Relaxed structures from a DFT study of an O vacancy in amorphous In-Ga-Zn oxide (In:Ga:Zn = 1:3:6)

They can include metastable forms and reference structures, such as a clean host or a free molecule. Learned potentials proposed many of the starting structures, and made any amorphous part.

A periodic cell (Ga21In7O83Zn42, charge +2), relaxed in r2SCAN:
153
Lattice="12.5287 0 0 0 12.5287 0 0 0 12.5287" pbc="T T T"
O 10.523 5.761 0.023
O 4.559 7.191 0.019
Zn 9.312 4.193 0.101
O 1.623 5.091 0.079
O 4.556 12.164 0.084
Zn 11.628 1.771 0.378
Zn 3.588 5.583 0.483
Ga 9.329 12.039 0.574
O 6.264 9.808 0.747
O 6.697 2.071 0.836
O 7.374 5.111 0.86
In 8.004 8.851 1.026
O 0.658 0.818 1.145
O 10.284 2.874 1.131
O 3.027 9.726 1.073
O 9.664 10.265 1.056
Ga 6.101 3.793 1.2
Zn 4.734 8.787 1.239
O 0.196 10.115 1.283
Zn 1.47 8.544 1.553
Zn 2.048 2.155 1.721
Zn 4.804 0.342 1.832
O 0.081 6.622 1.763
Zn 10.693 6.505 1.929
Ga 1.232 5.204 1.966
O 8.921 7.342 2.098
O 9.043 0.302 2.201
Ga 11.127 10.09 2.222
Zn 0.871 11.776 2.163
Ga 7.52 1.395 2.344
O 2.95 5.734 2.301
O 0.901 3.512 2.564
Zn 8.027 5.692 2.625
O 3.339 1.168 2.721
O 5.244 3.617 2.756
Ga 10.02 3.166 2.911
O 6.334 0.146 2.958
O 4.891 8.034 2.975
O 9.984 5.008 3.082
O 7.619 9.496 3.245
O 8.229 2.762 3.321
O 11.038 8.662 3.324
O 11.589 11.589 3.292
Zn 7.672 11.364 3.379
Ga 3.476 7.017 3.488
O 1.958 8.135 3.462
Zn 10.251 0.377 3.823
Zn 9.139 8.439 3.823
O 1.912 11.435 3.83
Ga 5.337 4.714 4.138
O 10.995 2.187 4.168
Zn 0.111 7.944 4.246
Zn 5.888 9.138 4.164
Ga 2.826 0.457 4.29
O 7.076 5.392 4.251
In 0.574 3.132 4.581
Zn 2.585 9.654 4.594
O 4.308 6.039 4.809
Zn 0.159 11.286 4.84
O 8.903 11.882 4.779
Zn 10.024 5.566 4.938
Zn 7.564 3.277 5.085
O 1.474 1.368 5.191
O 1.625 4.883 5.292
O 11.748 6.562 5.265
O 9.122 7.284 5.335
O 4.332 9.926 5.306
O 0.748 9.484 5.447
O 4.202 0.386 5.514
O 5.521 3.581 5.651
Zn 7.277 6.723 5.662
O 9.112 4.097 5.925
O 6.513 8.468 5.883
O 7.019 1.529 6.038
Ga 5.208 1.793 6.09
Ga 8.11 0.075 6.232
Zn 10.41 2.649 6.236
O 12.06 3.648 6.338
Ga 0.195 5.42 6.346
Zn 3.082 5.679 6.292
Zn 10.518 7.705 6.586
Zn 4.457 11.321 6.604
O 3.055 7.551 6.742
Zn 4.732 8.318 6.67
O 0.071 11.782 6.817
O 9.642 0.946 6.945
Zn 1.039 0.95 7.018
Ga 0.355 9.836 7.193
Zn 7.409 9.454 7.267
O 7.198 11.378 7.277
Zn 5.783 4.561 7.399
O 11.154 9.296 7.42
O 7.086 6.004 7.463
Zn 10.843 12.11 7.642
O 10.516 6.117 7.734
O 3.86 4.657 7.821
O 4.563 1.89 7.853
In 8.91 4.823 7.906
O 0.664 6.317 7.873
O 1.473 2.268 8.29
Ga 3.17 3.001 8.404
Zn 2.122 7.585 8.397
O 3.984 11.108 8.409
O 10.274 3.289 8.543
O 5.65 8.565 8.507
O 7.068 3.555 8.572
O 8.563 8.58 8.565
O 1.354 9.423 8.614
Zn 9.344 1.69 8.852
Zn 6.181 1.786 8.895
Ga 11.786 6.117 9.043
O 9.722 11.295 9.131
O 11.397 0.81 9.189
Zn 7.789 11.598 9.204
In 7.128 7.254 9.302
In 12.147 2.834 9.351
In 10.379 9.205 9.365
Ga 5.072 10.021 9.457
Zn 2.397 10.711 9.506
O 7.806 0.988 9.642
Zn 4.031 5.447 9.731
O 8.555 5.648 9.879
O 2.759 6.764 9.984
O 3.23 3.576 10.186
Ga 7.247 4.345 10.247
O 12.416 4.834 10.227
O 5.916 5.677 10.329
O 11.177 7.396 10.309
O 6.491 10.756 10.255
Ga 10.935 12.044 10.425
O 11.617 10.357 10.62
O 5.653 1.93 10.784
O 3.768 9.729 10.787
O 0.225 2.225 11.277
Zn 9.47 6.727 11.258
O 1.791 11.461 11.283
O 8.192 3.234 11.351
Zn 1.562 3.639 11.377
Zn 3.094 7.952 11.397
Ga 7.33 1.567 11.552
Ga 4.227 2.696 11.552
O 7.832 7.695 11.669
Zn 1.435 0.739 11.816
Zn 0.426 9.893 11.834
In 0.003 6.362 11.921
O 10.654 0.226 12.074
O 1.199 8.107 12.105
Zn 6.235 11.274 12.074
Zn 6.335 6.485 12.197
Ga 3.334 10.881 12.245
O 7.808 12.422 12.184
O 2.742 2.118 12.406
O 4.808 4.184 12.47

A periodic cell (Ga21In7O83Zn42, charge +2), relaxed in HSE06:
153
Lattice="12.5287 0 0 0 12.5287 0 0 0 12.5287" pbc="T T T"
O 10.522 5.752 0.001
O 4.559 7.178 0.018
Zn 9.314 4.18 0.093
O 1.616 5.085 0.075
O 4.553 12.13 0.11
Zn 11.627 1.762 0.368
Zn 3.598 5.569 0.493
Ga 9.324 12.038 0.571
O 6.284 9.782 0.743
O 6.711 2.082 0.836
O 7.371 5.118 0.864
In 8.023 8.85 1.031
O 3.027 9.691 1.039
O 0.665 0.822 1.142
O 10.294 2.878 1.132
O 9.665 10.271 1.065
Ga 6.107 3.797 1.191
Zn 4.744 8.773 1.234
O 0.192 10.117 1.284
Zn 1.462 8.54 1.546
Zn 2.053 2.155 1.719
O 0.063 6.602 1.75
Zn 4.793 0.324 1.848
Zn 10.678 6.468 1.907
Ga 1.225 5.202 1.953
O 8.93 7.349 2.104
O 9.041 0.305 2.193
Ga 11.13 10.098 2.224
Zn 0.855 11.781 2.165
Ga 7.518 1.389 2.336
O 2.929 5.752 2.289
O 0.917 3.519 2.578
Zn 8.021 5.7 2.624
O 3.339 1.173 2.731
O 5.232 3.654 2.735
O 6.34 0.141 2.949
Ga 10.01 3.162 2.906
O 4.869 8.045 2.982
O 9.97 4.999 3.086
O 8.226 2.749 3.32
O 11.042 8.696 3.346
O 7.621 9.498 3.254
O 11.593 11.595 3.293
Zn 7.681 11.365 3.386
Ga 3.465 7.017 3.483
O 1.949 8.135 3.463
Zn 10.248 0.378 3.809
Zn 9.148 8.443 3.825
O 1.911 11.452 3.835
Ga 5.339 4.717 4.135
O 10.987 2.191 4.158
O 7.068 5.401 4.249
Zn 5.889 9.122 4.17
Ga 2.817 0.474 4.295
Zn 0.105 7.957 4.259
In 0.581 3.144 4.582
Zn 2.582 9.661 4.579
O 4.29 6.026 4.791
Zn 0.163 11.287 4.842
O 8.902 11.9 4.782
Zn 10.024 5.565 4.939
Zn 7.563 3.272 5.08
O 1.47 1.386 5.192
O 1.623 4.867 5.319
O 11.755 6.557 5.27
O 9.13 7.284 5.336
O 4.322 9.924 5.317
O 4.186 0.403 5.522
O 0.75 9.497 5.455
O 5.527 3.574 5.639
Zn 7.291 6.723 5.669
O 9.103 4.096 5.933
O 6.512 8.462 5.889
O 7.014 1.521 6.04
Ga 5.21 1.794 6.096
Ga 8.116 0.082 6.238
Zn 10.404 2.649 6.207
O 12.047 3.652 6.313
Zn 3.087 5.676 6.292
Ga 0.191 5.415 6.353
Zn 10.529 7.689 6.591
Zn 4.431 11.329 6.596
Zn 4.73 8.331 6.682
O 3.068 7.536 6.761
O 0.065 11.791 6.822
O 9.645 0.955 6.947
Zn 1.036 0.964 7.016
Ga 0.348 9.849 7.194
Zn 7.415 9.454 7.268
O 7.237 11.377 7.285
Zn 5.792 4.545 7.395
O 11.158 9.286 7.427
O 7.099 5.988 7.463
O 10.517 6.104 7.737
Zn 10.842 12.122 7.654
O 3.87 4.647 7.821
O 4.56 1.899 7.852
In 8.921 4.814 7.909
O 0.653 6.309 7.877
O 1.465 2.284 8.292
Ga 3.166 3.003 8.405
Zn 2.107 7.587 8.398
O 3.993 11.107 8.407
O 5.668 8.575 8.512
O 10.28 3.297 8.57
O 7.066 3.553 8.581
O 8.565 8.584 8.584
O 1.355 9.438 8.601
Zn 9.351 1.691 8.85
Zn 6.173 1.79 8.914
Ga 11.781 6.115 9.048
O 9.73 11.294 9.136
O 11.394 0.812 9.205
Zn 7.795 11.606 9.214
In 7.135 7.246 9.273
In 12.141 2.833 9.366
In 10.383 9.207 9.36
Ga 5.081 10.026 9.458
Zn 2.408 10.71 9.502
O 7.811 0.997 9.649
Zn 4.033 5.454 9.717
O 8.555 5.654 9.866
O 2.774 6.776 9.979
O 3.236 3.574 10.182
Ga 7.252 4.359 10.238
O 12.411 4.836 10.229
O 5.929 5.691 10.312
O 11.173 7.4 10.298
O 6.485 10.772 10.257
Ga 10.933 12.036 10.428
O 11.605 10.35 10.624
O 5.635 1.889 10.797
O 3.772 9.728 10.776
Zn 9.474 6.736 11.243
O 0.23 2.225 11.272
O 1.797 11.458 11.283
O 8.168 3.243 11.35
Zn 1.571 3.636 11.374
Zn 3.09 7.952 11.404
Ga 7.322 1.568 11.549
Ga 4.23 2.698 11.546
O 7.85 7.699 11.692
Zn 1.446 0.741 11.821
Zn 0.418 9.884 11.834
In -0.001 6.348 11.92
O 10.649 0.215 12.073
O 1.177 8.091 12.099
Zn 6.241 11.261 12.085
Zn 6.342 6.499 12.181
Ga 3.333 10.866 12.234
O 7.804 12.43 12.192
O 2.748 2.123 12.402
O 4.818 4.179 12.456

A periodic cell (Ga21In7O83Zn42, charge +2), relaxed in r2SCAN:
153
Lattice="12.5287 0 0 0 12.5287 0 0 0 12.5287" pbc="T T T"
O 10.537 5.754 0.021
O 4.585 7.197 0.004
Zn 9.324 4.184 0.097
O 1.637 5.099 0.078
O 4.59 12.17 0.08
Zn 11.638 1.77 0.383
Zn 3.592 5.609 0.48
Ga 9.36 12.04 0.536
O 6.295 9.805 0.743
O 6.712 2.075 0.837
O 7.395 5.097 0.857
In 8.032 8.846 1.014
O 9.689 10.265 1.031
O 0.67 0.814 1.141
O 10.293 2.87 1.133
O 3.059 9.735 1.06
Ga 6.108 3.792 1.208
Zn 4.761 8.79 1.23
O 0.224 10.111 1.277
Zn 1.506 8.555 1.55
Zn 2.058 2.153 1.713
Zn 4.822 0.345 1.833
O 0.094 6.617 1.763
Zn 10.708 6.501 1.927
Ga 1.249 5.201 1.966
O 8.937 7.336 2.092
O 9.07 0.292 2.175
Ga 11.147 10.086 2.202
Zn 0.898 11.773 2.154
Ga 7.549 1.386 2.332
O 2.966 5.735 2.304
O 0.921 3.511 2.572
Zn 8.045 5.686 2.621
O 3.35 1.166 2.717
O 5.265 3.609 2.768
O 6.361 0.141 2.947
Ga 10.041 3.162 2.913
O 4.92 8.03 2.963
O 10 5.003 3.08
O 7.649 9.493 3.242
O 8.253 2.747 3.325
O 11.056 8.658 3.308
O 11.606 11.584 3.27
Zn 7.703 11.361 3.364
Ga 3.501 7.021 3.484
O 1.986 8.141 3.454
Zn 10.274 0.372 3.797
Zn 9.161 8.43 3.821
O 1.932 11.435 3.825
Ga 5.357 4.716 4.141
O 11.014 2.178 4.167
O 7.099 5.389 4.249
Zn 0.135 7.948 4.229
Zn 5.915 9.133 4.156
Ga 2.839 0.46 4.293
In 0.616 3.131 4.594
Zn 2.605 9.654 4.604
O 4.334 6.047 4.808
Zn 0.173 11.283 4.818
O 8.928 11.893 4.769
Zn 10.06 5.56 4.931
Zn 7.582 3.269 5.082
O 1.506 1.372 5.218
O 1.662 4.876 5.314
O 11.784 6.562 5.252
O 9.153 7.275 5.338
O 4.362 9.923 5.296
O 0.764 9.48 5.437
O 4.233 0.377 5.497
O 5.547 3.58 5.651
Zn 7.305 6.713 5.663
O 9.128 4.099 5.923
O 6.544 8.459 5.876
O 7.031 1.52 6.04
Ga 5.22 1.792 6.081
Ga 8.122 0.064 6.222
Zn 10.428 2.643 6.198
O 12.055 3.669 6.312
Ga 0.221 5.424 6.349
Zn 3.112 5.698 6.297
Zn 10.567 7.698 6.571
Zn 4.487 11.316 6.593
O 3.076 7.575 6.723
Zn 4.764 8.318 6.662
O 0.07 11.784 6.766
O 9.62 0.984 6.968
Zn 1.035 0.94 7.053
Ga 0.364 9.863 7.179
Zn 7.444 9.439 7.261
O 7.233 11.361 7.273
Zn 5.832 4.539 7.401
O 11.184 9.273 7.427
O 7.12 5.996 7.472
O 10.586 6.108 7.727
Zn 10.874 12.2 7.651
O 4.542 1.906 7.834
O 3.911 4.678 7.818
In 8.962 4.86 7.891
O 0.716 6.317 7.872
O 1.479 2.323 8.257
Ga 3.165 3.043 8.388
Zn 2.147 7.624 8.38
O 4.029 11.124 8.405
O 5.674 8.556 8.504
O 10.273 3.256 8.557
O 7.14 3.497 8.559
O 8.591 8.585 8.581
O 1.38 9.461 8.593
Zn 9.059 1.866 8.738
Zn 6.099 1.753 8.919
Ga 11.846 6.115 9.05
O 11.736 0.688 9.146
O 9.775 11.341 9.122
Zn 7.84 11.571 9.204
In 7.154 7.259 9.32
In 12.137 2.78 9.356
In 10.409 9.22 9.366
Ga 5.104 10.02 9.45
Zn 2.429 10.739 9.495
O 7.729 0.956 9.636
Zn 4.056 5.471 9.719
O 8.585 5.636 9.868
O 2.793 6.797 9.962
O 3.232 3.609 10.177
Ga 7.278 4.327 10.227
O 12.446 4.812 10.224
O 5.946 5.653 10.315
O 11.212 7.388 10.308
O 6.536 10.726 10.253
Ga 11.023 12.062 10.393
O 11.612 10.343 10.656
O 5.649 1.981 10.801
O 3.793 9.746 10.777
Zn 9.499 6.72 11.245
O 0.224 2.24 11.294
O 8.22 3.215 11.333
Zn 1.543 3.675 11.338
O 1.812 11.471 11.278
Zn 3.12 7.97 11.388
Ga 7.323 1.569 11.558
Ga 4.213 2.739 11.556
O 7.849 7.676 11.654
Zn 1.438 0.752 11.802
Zn 0.457 9.889 11.828
In 0.017 6.369 11.931
O 10.666 0.251 12.028
O 1.23 8.106 12.107
Zn 6.26 11.266 12.065
Zn 6.353 6.461 12.193
Ga 3.357 10.897 12.236
O 7.82 12.428 12.179
O 2.739 2.132 12.398
O 4.816 4.207 12.486

A periodic cell (Ga21In7O83Zn42, charge +2), relaxed in HSE06:
153
Lattice="12.5287 0 0 0 12.5287 0 0 0 12.5287" pbc="T T T"
O 4.584 7.182 0.005
Zn 9.321 4.175 0.09
O 1.632 5.094 0.074
O 4.584 12.134 0.107
Zn 11.638 1.765 0.369
Zn 3.603 5.59 0.49
Ga 9.353 12.039 0.537
O 6.314 9.777 0.737
O 6.726 2.086 0.838
O 7.393 5.104 0.86
In 8.05 8.845 1.015
O 3.057 9.696 1.027
O 9.688 10.271 1.041
O 0.676 0.82 1.138
O 10.302 2.876 1.132
Ga 6.117 3.796 1.197
Zn 4.771 8.775 1.226
O 0.22 10.114 1.279
Zn 1.496 8.548 1.542
Zn 2.063 2.155 1.712
O 0.078 6.599 1.748
Zn 4.812 0.328 1.85
Zn 10.694 6.465 1.904
Ga 1.243 5.2 1.953
O 8.945 7.344 2.094
O 9.067 0.295 2.169
Ga 11.15 10.093 2.206
Zn 0.88 11.779 2.156
Ga 7.546 1.381 2.326
O 2.947 5.753 2.292
O 0.935 3.52 2.586
Zn 8.039 5.696 2.621
O 3.351 1.173 2.726
O 5.255 3.645 2.746
O 6.366 0.136 2.94
Ga 10.03 3.16 2.905
O 4.897 8.042 2.973
O 9.987 4.996 3.083
O 7.65 9.496 3.25
O 8.249 2.737 3.322
O 11.059 8.689 3.328
O 11.61 11.589 3.272
Zn 7.713 11.362 3.371
Ga 3.49 7.021 3.48
O 1.976 8.139 3.455
Zn 10.272 0.374 3.784
Zn 9.169 8.435 3.822
O 1.932 11.452 3.828
Ga 5.36 4.719 4.139
O 11.005 2.182 4.154
O 7.091 5.4 4.247
Zn 0.128 7.962 4.245
Zn 5.917 9.119 4.162
Ga 2.831 0.477 4.295
In 0.624 3.146 4.594
Zn 2.602 9.662 4.585
O 4.316 6.032 4.79
Zn 0.178 11.287 4.822
O 8.929 11.909 4.772
Zn 10.06 5.561 4.932
Zn 7.582 3.265 5.077
O 1.497 1.387 5.212
O 1.658 4.862 5.338
O 11.789 6.558 5.258
O 9.161 7.278 5.338
O 4.351 9.923 5.307
O 0.767 9.495 5.444
O 4.214 0.397 5.507
O 5.555 3.574 5.64
Zn 7.319 6.715 5.671
O 9.121 4.098 5.932
O 6.543 8.455 5.883
O 7.027 1.512 6.041
Ga 5.224 1.794 6.088
Ga 8.131 0.071 6.228
Zn 10.423 2.644 6.163
O 12.047 3.671 6.29
Zn 3.118 5.692 6.298
Ga 0.217 5.42 6.355
Zn 10.574 7.686 6.579
Zn 4.456 11.327 6.586
O 3.09 7.557 6.743
Zn 4.761 8.331 6.676
O 0.067 11.793 6.774
Zn 1.037 0.956 7.044
O 9.627 0.993 6.966
Ga 0.358 9.873 7.179
Zn 7.448 9.44 7.264
O 7.273 11.361 7.282
Zn 5.839 4.527 7.397
O 11.188 9.268 7.432
O 7.134 5.982 7.473
O 10.585 6.097 7.73
Zn 10.872 12.205 7.663
O 4.545 1.911 7.835
O 3.919 4.665 7.818
In 8.972 4.85 7.894
O 0.703 6.311 7.876
O 1.474 2.331 8.263
Ga 3.166 3.039 8.391
Zn 2.134 7.622 8.382
O 4.034 11.121 8.403
O 5.694 8.568 8.51
O 10.278 3.269 8.588
O 7.131 3.498 8.567
O 8.595 8.588 8.597
O 1.38 9.472 8.582
Zn 9.083 1.859 8.739
Zn 6.1 1.759 8.937
Ga 11.84 6.113 9.053
O 9.779 11.336 9.128
O 11.708 0.699 9.164
Zn 7.842 11.583 9.214
In 7.162 7.253 9.295
In 12.135 2.78 9.368
In 10.413 9.222 9.36
Ga 5.111 10.026 9.451
Zn 2.437 10.733 9.493
O 7.742 0.969 9.644
Zn 4.058 5.474 9.706
O 8.586 5.642 9.856
O 2.81 6.807 9.958
O 3.241 3.603 10.174
Ga 7.284 4.343 10.217
O 12.444 4.816 10.226
O 5.959 5.668 10.3
O 11.209 7.391 10.297
O 6.527 10.747 10.255
Ga 11.017 12.053 10.399
O 11.601 10.335 10.658
O 5.629 1.926 10.815
O 3.796 9.743 10.767
Zn 9.503 6.729 11.23
O 0.231 2.241 11.287
O 8.192 3.224 11.334
Zn 1.553 3.672 11.335
O 1.818 11.468 11.28
Zn 3.116 7.967 11.396
Ga 7.316 1.568 11.556
Ga 4.218 2.736 11.551
O 7.864 7.681 11.669
Zn 1.45 0.754 11.808
Zn 0.448 9.881 11.829
In 0.013 6.356 11.929
O 10.662 0.238 12.031
O 1.207 8.09 12.099
Zn 6.264 11.255 12.078
Zn 6.36 6.476 12.177
Ga 3.355 10.879 12.228
O 7.816 12.434 12.188
O 2.745 2.137 12.395
O 4.828 4.199 12.47
O 10.537 5.747 12.527

A periodic cell (Ga21In7O83Zn42, charge +2), relaxed in r2SCAN:
153
Lattice="12.5287 0 0 0 12.5287 0 0 0 12.5287" pbc="T T T"
O 10.517 5.777 0.009
O 4.556 7.182 0.009
Zn 9.311 4.211 0.102
O 1.62 5.08 0.068
O 4.544 12.153 0.101
Zn 11.632 1.805 0.384
Zn 3.587 5.573 0.481
Ga 9.327 12.053 0.576
O 6.256 9.798 0.723
O 6.697 2.086 0.83
O 7.364 5.14 0.844
In 8.006 8.868 1.01
O 3.006 9.686 1.04
O 9.669 10.277 1.05
O 0.653 0.829 1.144
O 10.284 2.9 1.137
Ga 6.102 3.812 1.185
Zn 4.726 8.778 1.223
O 0.196 10.114 1.294
Zn 1.433 8.51 1.556
Zn 2.04 2.168 1.727
O 0.08 6.635 1.701
Zn 4.787 0.347 1.842
Zn 10.697 6.518 1.937
Ga 1.214 5.211 1.955
O 8.912 7.36 2.076
O 9.029 0.305 2.205
Ga 11.127 10.086 2.229
Zn 0.855 11.784 2.164
Ga 7.51 1.405 2.34
O 2.933 5.743 2.293
O 0.898 3.525 2.579
Zn 8.026 5.704 2.617
O 3.325 1.176 2.729
O 5.221 3.637 2.728
Ga 10.007 3.2 2.916
O 6.326 0.154 2.954
O 4.883 8.044 2.964
O 9.936 5.037 3.075
O 7.617 9.511 3.236
O 8.218 2.773 3.311
O 11.035 8.643 3.311
O 11.583 11.589 3.299
Zn 7.676 11.379 3.378
Ga 3.464 7.03 3.476
O 1.937 8.124 3.469
Zn 10.25 0.387 3.815
Zn 9.139 8.448 3.808
O 1.908 11.419 3.82
Ga 5.312 4.718 4.123
Zn 5.879 9.154 4.142
O 10.983 2.203 4.16
O 7.057 5.389 4.232
Ga 2.807 0.449 4.289
Zn 0.065 7.917 4.314
In 0.575 3.115 4.598
Zn 2.559 9.642 4.581
O 4.305 6.06 4.799
O 8.902 11.892 4.781
Zn 0.161 11.304 4.852
Zn 10.095 5.601 4.967
O 11.905 6.284 5.009
Zn 7.559 3.308 5.069
O 1.415 1.307 5.174
O 9.132 7.293 5.325
O 4.31 9.926 5.298
O 1.733 4.704 5.445
O 0.714 9.472 5.447
O 4.186 0.396 5.51
O 5.51 3.59 5.638
Zn 7.264 6.725 5.617
O 9.126 4.1 5.9
O 6.513 8.476 5.858
O 7.021 1.546 6.024
Ga 5.208 1.798 6.08
Ga 8.113 0.097 6.229
Zn 10.407 2.636 6.207
Ga 0.234 5.364 6.334
Zn 3.125 5.681 6.316
O 12.078 3.577 6.399
Zn 4.734 8.324 6.641
Zn 4.389 11.327 6.593
O 3.074 7.546 6.772
O 0.064 11.775 6.827
Zn 9.991 7.876 6.91
O 9.649 0.942 6.953
Zn 1.015 0.958 7.025
Ga 0.308 9.815 7.189
Zn 7.331 9.504 7.266
O 7.211 11.414 7.299
Zn 5.797 4.569 7.386
O 7.103 6.017 7.434
O 11.084 9.384 7.452
O 10.497 6.138 7.652
Zn 10.829 12.077 7.651
O 4.571 1.89 7.845
O 0.636 6.351 7.826
O 3.896 4.66 7.85
In 8.915 4.802 7.882
O 1.491 2.254 8.306
Ga 3.179 3.003 8.397
Zn 2.103 7.577 8.405
O 8.644 8.534 8.421
O 3.952 11.093 8.399
O 5.715 8.62 8.48
O 10.265 3.313 8.579
O 7.071 3.569 8.566
O 1.308 9.405 8.614
Zn 9.368 1.692 8.853
Zn 6.182 1.804 8.895
Ga 11.752 6.153 8.986
O 11.395 0.827 9.176
O 9.7 11.317 9.194
Zn 7.772 11.644 9.225
In 12.16 2.864 9.324
In 7.15 7.261 9.271
In 10.396 9.271 9.435
Ga 5.061 10.038 9.455
Zn 2.365 10.689 9.5
O 7.815 1.024 9.646
Zn 4.039 5.446 9.744
O 8.568 5.667 9.847
O 2.758 6.759 9.986
O 3.233 3.568 10.186
Ga 7.26 4.367 10.235
O 12.389 4.879 10.183
O 5.931 5.7 10.311
O 11.146 7.424 10.268
O 6.479 10.772 10.255
Ga 10.942 12.099 10.446
O 11.634 10.418 10.662
O 5.643 1.897 10.784
O 3.759 9.724 10.772
Zn 9.467 6.733 11.249
O 0.222 2.24 11.263
O 1.794 11.467 11.28
O 8.18 3.259 11.355
Zn 1.581 3.622 11.382
Zn 3.078 7.95 11.404
Ga 4.231 2.686 11.549
Ga 7.331 1.583 11.55
O 7.833 7.729 11.608
Zn 1.429 0.745 11.815
In 0.003 6.352 11.888
Zn 0.443 9.906 11.854
O 10.64 0.275 12.088
O 1.18 8.108 12.079
Zn 6.229 11.29 12.08
Zn 6.34 6.509 12.175
Ga 3.328 10.871 12.241
O 7.806 12.431 12.181
O 2.745 2.114 12.413
O 4.812 4.186 12.444

A periodic cell (Ga21In7O83Zn42, charge +2), relaxed in HSE06:
153
Lattice="12.5287 0 0 0 12.5287 0 0 0 12.5287" pbc="T T T"
O 4.556 7.172 0.008
Zn 9.315 4.196 0.091
O 1.614 5.075 0.068
O 4.546 12.121 0.119
Zn 11.632 1.794 0.374
Zn 3.595 5.565 0.492
Ga 9.32 12.052 0.573
O 6.278 9.773 0.721
O 6.711 2.099 0.83
O 7.359 5.145 0.847
In 8.024 8.864 1.013
O 3.008 9.658 1.006
O 0.661 0.832 1.14
O 10.296 2.903 1.137
O 9.668 10.283 1.056
Ga 6.106 3.816 1.177
Zn 4.736 8.767 1.219
O 0.194 10.119 1.293
Zn 1.429 8.513 1.55
Zn 2.046 2.166 1.726
O 0.062 6.611 1.694
Zn 4.777 0.327 1.854
Ga 1.21 5.208 1.946
Zn 10.682 6.48 1.916
O 8.92 7.366 2.083
O 9.027 0.308 2.196
Ga 11.129 10.096 2.227
Zn 0.843 11.79 2.168
Ga 7.507 1.399 2.332
O 2.915 5.761 2.284
O 0.915 3.53 2.594
Zn 8.019 5.711 2.614
O 3.324 1.173 2.735
O 5.212 3.667 2.711
O 6.331 0.148 2.943
Ga 9.997 3.194 2.909
O 4.858 8.057 2.972
O 9.924 5.026 3.078
O 7.618 9.513 3.245
O 8.214 2.76 3.31
O 11.037 8.68 3.331
O 11.585 11.595 3.297
Zn 7.683 11.38 3.384
Ga 3.452 7.03 3.474
O 1.929 8.127 3.469
Zn 10.245 0.388 3.801
Zn 9.148 8.453 3.812
O 1.905 11.437 3.829
O 10.976 2.205 4.148
Ga 5.313 4.72 4.12
Zn 5.881 9.137 4.148
O 7.047 5.398 4.229
Ga 2.8 0.464 4.295
Zn 0.058 7.928 4.32
In 0.583 3.13 4.599
Zn 2.556 9.649 4.572
O 4.285 6.044 4.781
O 8.899 11.911 4.783
Zn 0.159 11.298 4.852
Zn 10.09 5.603 4.964
O 11.897 6.298 5.028
Zn 7.559 3.303 5.064
O 1.421 1.334 5.178
O 9.134 7.298 5.329
O 4.301 9.925 5.312
O 4.174 0.411 5.517
O 1.718 4.707 5.457
O 0.717 9.482 5.455
O 5.516 3.583 5.628
Zn 7.274 6.722 5.626
O 9.116 4.099 5.91
O 6.508 8.468 5.864
O 7.013 1.538 6.028
Ga 5.208 1.801 6.087
Ga 8.117 0.103 6.236
Zn 10.402 2.637 6.175
Ga 0.222 5.366 6.34
Zn 3.124 5.675 6.314
O 12.065 3.584 6.372
Zn 4.381 11.337 6.587
Zn 4.727 8.337 6.655
O 3.085 7.528 6.787
O 0.057 11.785 6.829
Zn 10.002 7.858 6.92
Zn 1.012 0.974 7.021
O 9.649 0.951 6.954
Ga 0.305 9.829 7.19
Zn 7.337 9.498 7.264
O 7.244 11.409 7.303
Zn 5.804 4.554 7.383
O 7.115 6 7.435
O 11.094 9.371 7.459
O 10.498 6.123 7.663
Zn 10.828 12.093 7.662
O 4.565 1.899 7.845
O 3.903 4.65 7.847
O 0.628 6.336 7.837
In 8.926 4.792 7.886
O 1.478 2.272 8.307
Ga 3.172 3.007 8.399
Zn 2.088 7.579 8.403
O 8.652 8.53 8.428
O 3.972 11.093 8.398
O 5.732 8.622 8.489
O 10.271 3.32 8.607
O 7.072 3.567 8.573
O 1.317 9.422 8.6
Zn 9.371 1.695 8.851
Zn 6.173 1.809 8.911
Ga 11.75 6.149 8.996
O 11.389 0.828 9.193
In 7.158 7.251 9.245
O 9.708 11.311 9.197
Zn 7.778 11.651 9.23
In 12.153 2.862 9.344
In 10.404 9.271 9.426
Ga 5.074 10.039 9.457
Zn 2.384 10.691 9.493
O 7.816 1.03 9.652
Zn 4.039 5.455 9.727
O 8.565 5.671 9.836
O 2.774 6.774 9.98
O 3.236 3.568 10.182
Ga 7.263 4.378 10.227
O 12.386 4.88 10.193
O 5.941 5.71 10.296
O 11.142 7.43 10.258
O 6.483 10.777 10.257
Ga 10.939 12.088 10.448
O 11.624 10.409 10.663
O 5.63 1.873 10.794
O 3.766 9.723 10.761
Zn 9.472 6.74 11.234
O 0.228 2.239 11.26
O 1.803 11.465 11.278
O 8.16 3.265 11.353
Zn 1.588 3.62 11.381
Zn 3.074 7.951 11.409
Ga 7.323 1.584 11.548
Ga 4.232 2.694 11.543
O 7.849 7.73 11.628
Zn 1.443 0.746 11.82
In -0.001 6.339 11.895
Zn 0.438 9.898 11.852
O 10.635 0.261 12.087
O 1.159 8.091 12.077
Zn 6.237 11.274 12.088
Zn 6.345 6.52 12.16
Ga 3.33 10.858 12.228
O 7.801 12.44 12.188
O 2.753 2.119 12.409
O 4.819 4.184 12.436
O 10.516 5.769 12.518
